Relaxed structures from a DFT study of these cases:
- bis(tert-butylimido)bis(dimethylamido)molybdenum adsorbed on a full inhibitor layer of ethanol (bound by EtOH + OH* → C2H5O* + H2O; 5.4 per nm²) on amorphous Al2O3 with 7.2 OH per nm²
- the reaction [C2H5O]* + Mo(NtBu)2(NMe2)2 → NMe2* + [C2H5O]Mo(NtBu)2(NMe2) (Mo(NtBu)2(NMe2)2 = bis(tert-butylimido)bis(dimethylamido)molybdenum) at a full inhibitor layer of ethanol (bound by EtOH + OH* → C2H5O* + H2O; 5.4 per nm²) on amorphous Al2O3 with 7.2 OH per nm²
- the reaction O-H* + Mo(NtBu)2(NMe2)2 → O-Mo(NtBu)2(NMe2)* + HNMe2 (Mo(NtBu)2(NMe2)2 = bis(tert-butylimido)bis(dimethylamido)molybdenum) at a full inhibitor layer of ethanol (bound by EtOH + OH* → C2H5O* + H2O; 5.4 per nm²) on amorphous Al2O3 with 7.2 OH per nm²
- bis(tert-butylimido)bis(dimethylamido)molybdenum adsorbed on a full inhibitor layer of ethanol (bound by EtOH + OH* → C2H5O* + H2O; 5.4 per nm²), less one molecule per cell, on amorphous Al2O3 with 7.2 OH per nm²
- the reaction [C2H5O]* + Mo(NtBu)2(NMe2)2 → NMe2* + [C2H5O]Mo(NtBu)2(NMe2) (Mo(NtBu)2(NMe2)2 = bis(tert-butylimido)bis(dimethylamido)molybdenum) at a full inhibitor layer of ethanol (bound by EtOH + OH* → C2H5O* + H2O; 5.4 per nm²), less one molecule per cell, on amorphous Al2O3 with 7.2 OH per nm²
- the reaction O-H* + Mo(NtBu)2(NMe2)2 → O-Mo(NtBu)2(NMe2)* + HNMe2 (Mo(NtBu)2(NMe2)2 = bis(tert-butylimido)bis(dimethylamido)molybdenum) at a full inhibitor layer of ethanol (bound by EtOH + OH* → C2H5O* + H2O; 5.4 per nm²), less one molecule per cell, on amorphous Al2O3 with 7.2 OH per nm²

They can include metastable forms and reference structures, such as a clean host or a free molecule. Learned potentials proposed many of the starting structures, and made any amorphous part.

A slab (Al36C10H34O61), relaxed in r2SCAN+rVV10 with the first 52 atoms held:
141
Lattice="10.3634 0 0 -0.0736 10.699 0 0 0 27.5" pbc="T T F"
H 0.559 4.656 6
H 9.607 0.713 6.199
H 5.632 10.403 6.731
O 0.467 5.129 6.829
O 9.748 10.666 6.761
H 9.216 6.821 7.071
O 5.081 10.394 7.52
H 5.85 3.325 7.611
H 1.074 0.032 7.696
O 8.667 6.339 7.703
O 9.895 2.857 7.856
O 7.309 9.059 7.923
O 7.394 1.112 8.008
O 5.21 2.731 8.013
O 2.407 3.369 8.13
Al 9.449 4.684 8.081
Al 1.776 5.05 8.104
O 2.843 6.349 8.106
Al 8.641 10.293 8.097
O 1.708 0.529 8.281
Al 1.059 2.227 8.485
Al 5.694 1.061 8.626
O 7.882 4.029 8.639
O 9.609 8.793 8.656
Al 8.473 2.212 8.85
Al 5.698 9.097 8.78
Al 8.071 7.672 8.858
O 3.776 9.044 9.201
Al 3.864 3.176 9.336
O 0.419 4.942 9.326
O 9.387 0.712 9.424
Al 3.141 7.388 9.432
O 4.031 1.361 9.509
O 6.329 7.542 9.528
Al 2.936 10.63 9.5
O 5.972 10.427 9.972
Al 6.879 4.149 10.114
O 0.801 2.328 10.245
O 5.134 4.168 10.174
Al 10.305 8.272 10.16
O 1.593 7.613 10.329
O 9.011 7.104 10.36
O 7.605 2.534 10.503
O 2.728 4.054 10.619
Al 0.226 0.58 10.739
O 4.096 6.629 10.674
Al 0.954 4.024 10.781
O 1.936 10.629 10.955
O 7.274 5.504 11.122
Al 5.875 6.843 11.183
O 9.971 9.604 11.252
Al 4.009 4.947 11.604
Al 5.873 10.125 11.64
Al 8.896 5.923 11.704
O 10.078 4.564 11.959
Al 8.006 1.818 12.096
Al 2.004 7.277 12.081
O 9.717 1.295 12.206
O 6.364 8.457 12.192
O 4.38 10.571 12.496
O 6.868 0.551 12.594
O 2.487 5.644 12.581
O 5.232 5.976 12.621
O 0.302 7.439 12.682
Al 2.548 10.419 12.684
O 4.51 3.585 12.763
Al 10.118 9.147 12.903
O 2.754 8.547 13.054
O 7.6 3.12 13.178
O 2.293 1.473 13.307
O 8.64 5.936 13.514
O 0.902 10.258 13.527
Al 0.369 1.249 13.73
Al 3.53 2.552 13.763
Al 6.013 3.36 13.8
Al 9.71 4.349 13.85
Al 7.081 8.52 13.866
O 8.83 8.618 13.944
Al 5.388 0.245 14.03
Al 2.27 5.408 14.311
Al 5.135 6.173 14.323
O 0.131 2.879 14.352
O 5.07 1.921 14.491
Al 9.966 7.053 14.456
O 0.576 5.524 14.583
O 6.5 7.163 14.8
O 6.629 9.984 14.802
O 2.873 3.814 14.874
O 6.028 4.743 14.923
O 3.496 6.602 14.881
Al 2.855 8.378 14.921
O 3.901 10.017 14.897
O 9.47 0.811 15.011
Al 7.653 5.647 15.098
O 1.001 8.064 15.179
O 8.627 4.179 15.376
Al 8.051 10.639 15.692
Al 9.226 2.519 15.779
O 8.856 6.784 15.94
H 3.923 10.068 15.871
H 2.196 2.247 16.063
H 0.839 8.39 16.074
C 2.38 3.32 16.167
O 7.588 1.554 16.321
H 1.415 3.782 16.339
H 8.535 7.64 16.299
O 3.044 8.648 16.677
O 8.459 9.395 16.836
H 4.34 3.153 17.004
H 5.685 1.44 17.084
C 3.383 3.61 17.246
H 6.398 3.832 17.194
H 0.038 10.035 17.241
O 10.044 2.565 17.319
C 6.691 1.713 17.426
H 3.533 4.685 17.373
H 2.068 7.039 17.552
H 3.827 7.034 17.692
C 2.947 7.696 17.701
C 9.583 9.461 17.705
H 9.943 8.435 17.873
C 6.698 3.123 17.966
H 9.413 4.41 18.033
H 0.771 4.136 18.11
H 6.974 1.006 18.214
H 3.025 3.196 18.191
C 10.164 3.628 18.225
H 7.689 3.391 18.323
H 5.999 3.205 18.801
H 9.064 0.45 18.896
C 9.226 10.093 19.035
C 2.843 8.378 19.051
H 1.978 9.044 19.074
H 3.737 8.977 19.239
H 8.369 9.582 19.476
C 10.064 3.142 19.661
H 10.067 10.028 19.73
H 0.451 2.371 19.851
H 9.083 2.708 19.868
H 2.74 7.646 19.855
H 10.228 3.968 20.358

A slab (Al36C22H64MoN4O61), relaxed in r2SCAN+rVV10 with the first 52 atoms held:
188
Lattice="10.3634 0 0 -0.0736 10.699 0 0 0 32.5" pbc="T T F"
H 0.559 4.656 6
H 9.607 0.713 6.199
H 5.632 10.403 6.731
O 0.467 5.129 6.829
O 9.748 10.666 6.761
H 9.216 6.821 7.071
O 5.081 10.394 7.52
H 5.85 3.325 7.611
H 1.074 0.032 7.696
O 8.667 6.339 7.703
O 9.895 2.857 7.856
O 7.309 9.059 7.923
O 7.394 1.112 8.008
O 5.21 2.731 8.013
O 2.407 3.369 8.13
Al 9.449 4.684 8.081
Al 1.776 5.05 8.104
O 2.843 6.349 8.106
Al 8.641 10.293 8.097
O 1.708 0.529 8.281
Al 1.059 2.227 8.485
Al 5.694 1.061 8.626
O 7.882 4.029 8.639
O 9.609 8.793 8.656
Al 8.473 2.212 8.85
Al 5.698 9.097 8.78
Al 8.071 7.672 8.858
O 3.776 9.044 9.201
Al 3.864 3.176 9.336
O 0.419 4.942 9.326
O 9.387 0.712 9.424
Al 3.141 7.388 9.432
O 4.031 1.361 9.509
O 6.329 7.542 9.528
Al 2.936 10.63 9.5
O 5.972 10.427 9.972
Al 6.879 4.149 10.114
O 0.801 2.328 10.245
O 5.134 4.168 10.174
Al 10.305 8.272 10.16
O 1.593 7.613 10.329
O 9.011 7.104 10.36
O 7.605 2.534 10.503
O 2.728 4.054 10.619
Al 0.226 0.58 10.739
O 4.096 6.629 10.674
Al 0.954 4.024 10.781
O 1.936 10.629 10.955
O 7.274 5.504 11.122
Al 5.875 6.843 11.183
O 9.971 9.604 11.252
Al 4.009 4.947 11.604
Al 5.854 10.113 11.638
Al 8.894 5.921 11.687
O 10.068 4.55 11.943
Al 7.975 1.809 12.095
Al 2.017 7.27 12.078
O 9.675 1.263 12.227
O 6.381 8.477 12.226
O 4.374 10.555 12.511
O 6.844 0.542 12.593
O 2.499 5.635 12.589
O 5.237 5.978 12.607
O 4.527 3.58 12.737
O 0.313 7.435 12.657
Al 2.527 10.443 12.701
Al 10.118 9.137 12.902
O 2.726 8.565 13.053
O 7.59 3.132 13.151
O 2.312 1.45 13.292
O 8.655 5.954 13.48
O 0.842 10.268 13.605
Al 3.547 2.527 13.714
Al 0.17 1.188 13.83
Al 6.013 3.376 13.791
Al 9.714 4.324 13.808
Al 7.132 8.626 13.911
Al 5.428 0.252 14.019
O 8.875 8.585 13.977
Al 2.292 5.364 14.326
Al 5.162 6.204 14.297
O 0.116 2.848 14.368
Al 9.994 7.016 14.399
O 5.093 1.924 14.475
O 0.587 5.475 14.538
O 6.535 7.2 14.767
O 2.92 3.769 14.874
O 6.036 4.773 14.896
O 3.525 6.583 14.853
Al 2.876 8.344 14.906
O 3.923 9.957 14.908
O 6.695 10.088 14.877
Al 7.653 5.675 15.033
O 1.054 7.954 15.149
O 9.223 0.895 15.163
O 8.624 4.234 15.292
Al 9.225 2.644 15.825
H 2.815 1.972 15.901
O 8.907 6.749 15.931
H 3.952 10.091 15.868
C 2.643 3.035 16.118
H 0.962 8.055 16.104
Al 7.839 0.209 16.22
H 8.595 7.568 16.327
H -0.014 9.642 16.26
H 1.59 3.131 16.352
H 5.545 8.673 16.465
O 7.626 2.001 16.646
O 3.008 8.489 16.698
H 5.046 0.943 16.876
H 4.602 3.294 16.942
H 0.868 1.043 17.12
C 3.564 3.481 17.216
H 0.989 4.7 17.159
O 10.138 3.02 17.286
H 6.273 4.271 17.306
H 2.237 6.658 17.31
H 7.045 8.244 17.3
C 10.215 9.818 17.329
H 3.44 4.543 17.439
C 6.117 8.809 17.38
H 3.968 6.867 17.539
O 8.841 10.171 17.512
H 9.719 5.031 17.612
C 3.007 7.407 17.584
N 6.41 10.24 17.63
C 5.178 0.233 17.704
C 0.15 4.288 17.748
H 4.278 10.212 17.688
H 1.858 10.426 17.678
C 0.932 0.164 17.756
H 7.958 4.571 17.756
H 0.019 8.875 17.873
C 7.337 2.505 17.958
C 7.068 3.993 17.996
H 3.334 2.913 18.121
H 5.546 8.382 18.206
H 6.469 1.986 18.348
H 5.07 0.797 18.628
H 8.194 2.282 18.605
H 0.757 0.499 18.776
H 6.754 4.259 19.008
C 2.751 7.861 19.009
H 1.769 8.327 19.095
C 0.564 4.231 19.206
H 1.363 3.498 19.348
H 6.045 6.432 19.307
H 3.495 8.599 19.317
H 0.92 5.207 19.546
Mo 7.719 10.145 19.47
H 8.6 6.027 19.55
H 2.796 7.016 19.7
H 10.085 3.935 19.833
N 7.701 8.456 19.906
H 4.921 2.41 20.062
C 6.024 6.758 20.348
H 10.282 8.776 20.397
N 9.379 10.667 20.438
H 3.946 0.082 20.452
N 6.647 0.327 20.459
H 5.24 7.508 20.459
C 8.478 6.289 20.602
H 1.056 10.122 20.594
H 0.256 1.706 20.69
H 8.872 1.964 20.736
C 7.377 7.341 20.766
C 0.052 9.752 20.857
C 9.665 1.272 21.018
C 5.412 2.345 21.035
H 6.334 2.929 20.992
H 5.775 5.897 20.975
H 9.432 6.669 20.973
H 8.23 5.384 21.161
C 4.431 0.064 21.429
C 5.727 0.888 21.407
H 4.57 9.724 21.687
H 4.749 2.792 21.78
H 0.039 9.626 21.953
H 9.696 1.208 22.119
H 3.736 0.471 22.167
C 7.305 7.808 22.221
H 6.494 8.525 22.343
H 8.24 8.29 22.514
C 6.38 0.864 22.798
H 7.291 1.462 22.798
H 7.123 6.958 22.883
H 6.569 10.544 23.083
H 5.692 1.272 23.542

A slab (Al36C10H35NO60), relaxed in r2SCAN+rVV10 with the first 52 atoms held:
142
Lattice="10.3634 0 0 -0.0736 10.699 0 0 0 32.5" pbc="T T F"
H 0.559 4.656 6
H 9.607 0.713 6.199
H 5.632 10.403 6.731
O 0.467 5.129 6.829
O 9.748 10.666 6.761
H 9.216 6.821 7.071
O 5.081 10.394 7.52
H 5.85 3.325 7.611
H 1.074 0.032 7.696
O 8.667 6.339 7.703
O 9.895 2.857 7.856
O 7.309 9.059 7.923
O 7.394 1.112 8.008
O 5.21 2.731 8.013
O 2.407 3.369 8.13
Al 9.449 4.684 8.081
Al 1.776 5.05 8.104
O 2.843 6.349 8.106
Al 8.641 10.293 8.097
O 1.708 0.529 8.281
Al 1.059 2.227 8.485
Al 5.694 1.061 8.626
O 7.882 4.029 8.639
O 9.609 8.793 8.656
Al 8.473 2.212 8.85
Al 5.698 9.097 8.78
Al 8.071 7.672 8.858
O 3.776 9.044 9.201
Al 3.864 3.176 9.336
O 0.419 4.942 9.326
O 9.387 0.712 9.424
Al 3.141 7.388 9.432
O 4.031 1.361 9.509
O 6.329 7.542 9.528
Al 2.936 10.63 9.5
O 5.972 10.427 9.972
Al 6.879 4.149 10.114
O 0.801 2.328 10.245
O 5.134 4.168 10.174
Al 10.305 8.272 10.16
O 1.593 7.613 10.329
O 9.011 7.104 10.36
O 7.605 2.534 10.503
O 2.728 4.054 10.619
Al 0.226 0.58 10.739
O 4.096 6.629 10.674
Al 0.954 4.024 10.781
O 1.936 10.629 10.955
O 7.274 5.504 11.122
Al 5.875 6.843 11.183
O 9.971 9.604 11.252
Al 4.009 4.947 11.604
Al 5.872 10.124 11.639
Al 8.895 5.921 11.705
O 10.08 4.563 11.962
Al 8.002 1.821 12.098
Al 2.005 7.283 12.079
O 9.714 1.296 12.203
O 6.361 8.457 12.193
O 4.374 10.569 12.49
O 6.861 0.557 12.591
O 2.487 5.648 12.574
O 5.235 5.976 12.621
O 0.305 7.445 12.685
Al 2.545 10.422 12.687
O 4.495 3.593 12.782
Al 10.11 9.151 12.902
O 2.757 8.547 13.057
O 7.593 3.119 13.185
O 2.284 1.477 13.308
O 8.644 5.933 13.515
O 0.899 10.254 13.528
Al 0.354 1.237 13.73
Al 3.511 2.559 13.783
Al 6.007 3.358 13.812
Al 9.72 4.352 13.856
Al 7.078 8.528 13.867
O 8.826 8.617 13.941
Al 5.366 0.254 14.021
Al 2.278 5.416 14.302
Al 5.146 6.174 14.321
O 0.121 2.866 14.357
O 5.053 1.924 14.499
Al 9.974 7.054 14.45
O 0.585 5.527 14.573
O 6.506 7.168 14.805
O 6.595 9.989 14.793
O 2.853 3.824 14.893
O 6.04 4.748 14.927
O 3.505 6.603 14.875
Al 2.859 8.379 14.922
O 3.862 10.042 14.89
O 9.43 0.785 14.985
Al 7.667 5.655 15.105
O 1.008 8.065 15.188
O 8.65 4.19 15.391
Al 7.999 10.664 15.706
Al 9.218 2.506 15.756
O 8.874 6.802 15.935
H 3.871 10.123 15.861
H 0.835 8.367 16.089
H 1.98 2.438 16.18
C 2.385 3.449 16.233
O 7.544 1.627 16.263
H 8.575 7.694 16.259
H 1.545 4.102 16.473
O 3.085 8.629 16.678
H 4.335 2.902 16.913
N 8.312 9.399 16.998
C 3.521 3.562 17.209
H 6.282 3.835 17.156
H 6.292 8.841 17.23
H -0.04 9.994 17.197
O 10.045 2.386 17.281
H 3.903 4.583 17.257
H 5.858 1.365 17.407
C 6.863 1.794 17.512
H 2.086 7.029 17.544
H 3.844 6.999 17.683
C 2.973 7.674 17.695
C 7.212 8.902 17.818
C 9.541 9.493 17.775
C 6.776 3.245 17.926
H 7.767 3.661 18.096
H 9.9 8.496 18.08
H 3.184 3.269 18.205
H 9.716 4.198 18.236
H 7.428 7.894 18.203
H 7.391 1.217 18.281
C 10.263 3.247 18.355
H 0.962 3.529 18.413
H 7.02 9.539 18.696
H 9.412 10.082 18.696
H 6.203 3.329 18.852
C 2.879 8.348 19.05
H 2.007 9.005 19.091
H 3.769 8.955 19.227
H 8.831 2.343 19.711
C 9.894 2.591 19.676
H 0.096 1.665 19.799
H 2.796 7.61 19.851
H 10.12 3.252 20.516

A molecule (C12H29MoN3O), relaxed in r2SCAN+rVV10:
46
C12H29MoN3O
C 2.352 -0.719 -3.207
C 0.864 -0.496 -3.402
O 0.348 0.491 -2.53
H 2.896 0.221 -3.317
H 2.734 -1.431 -3.943
H 2.555 -1.122 -2.212
H 0.666 -0.156 -4.425
H 0.32 -1.437 -3.251
Mo 0.402 0.428 -0.614
C -1.606 2.208 2.163
C -1.98 2.032 0.687
C -2.345 3.388 0.071
C -3.159 1.063 0.552
N -0.842 1.509 -0.021
H -0.757 2.887 2.259
H -1.328 1.247 2.598
H -2.447 2.619 2.725
H -2.591 3.269 -0.985
H -3.205 3.822 0.586
H -1.505 4.078 0.152
H -2.907 0.099 0.997
H -3.4 0.906 -0.5
H -4.041 1.461 1.059
C -1.594 -2.829 -0.2
C -0.319 -2.41 0.539
C -0.632 -2.102 2.007
C 0.73 -3.525 0.45
N 0.221 -1.234 -0.092
H -2.334 -2.029 -0.159
H -1.372 -3.039 -1.247
H -2.02 -3.726 0.254
H 0.27 -1.771 2.524
H -1.376 -1.307 2.074
H -1.02 -2.989 2.511
H 0.978 -3.728 -0.593
H 0.35 -4.444 0.903
H 1.642 -3.233 0.972
C 2.369 2.441 0.424
N 2.107 1.048 0.12
C 3.189 0.186 0.551
H 1.538 3.067 0.106
H 3.276 2.786 -0.091
H 2.524 2.585 1.503
H 2.949 -0.857 0.355
H 3.381 0.307 1.627
H 4.119 0.434 0.021
